Relaxed structures: MgHgO2

In MgHgO2, every Mg atom was replaced by Ca or Cd. Each began in the structure of MgHgO2, and the atoms and the lattice relaxed within its symmetry.

MgHgO2 (R-3m), relaxed in WC (SIESTA):
{"group": "R-3m", "cell": {"a": 3.204, "c": 18.115}, "sites": [["Hg", "3b", 0, 0, 0.5], ["Mg", "3a", 0, 0, 0], ["O", "6c", 0, 0, 0.3901]]}

CaHgO2 (R-3m), relaxed in r2SCAN (VASP):
{"group": "R-3m", "cell": {"a": 3.586, "c": 18.817}, "sites": [["Ca", "3a", 0, 0, 0], ["Hg", "3b", 0, 0, 0.5], ["O", "6c", 0, 0, 0.3945]]}

CaHgO2 (R-3m), relaxed in LDA (Quantum ESPRESSO):
{"group": "R-3m", "cell": {"a": 3.495, "c": 18.449}, "sites": [["Ca", "3a", 0, 0, 0], ["Hg", "3b", 0, 0, 0.5], ["O", "6c", 0, 0, 0.3946]]}

CaHgO2 (R-3m), relaxed in WC (SIESTA):
{"group": "R-3m", "cell": {"a": 3.54, "c": 18.646}, "sites": [["Ca", "3a", 0, 0, 0], ["Hg", "3b", 0, 0, 0.5], ["O", "6c", 0, 0, 0.394]]}

CdHgO2 (R-3m), relaxed in r2SCAN (VASP):
{"group": "R-3m", "cell": {"a": 3.502, "c": 18.81}, "sites": [["Cd", "3a", 0, 0, 0], ["Hg", "3b", 0, 0, 0.5], ["O", "6c", 0, 0, 0.394]]}

CdHgO2 (R-3m), relaxed in WC (SIESTA):
{"group": "R-3m", "cell": {"a": 3.468, "c": 18.729}, "sites": [["Cd", "3a", 0, 0, 0], ["Hg", "3b", 0, 0, 0.5], ["O", "6c", 0, 0, 0.3938]]}
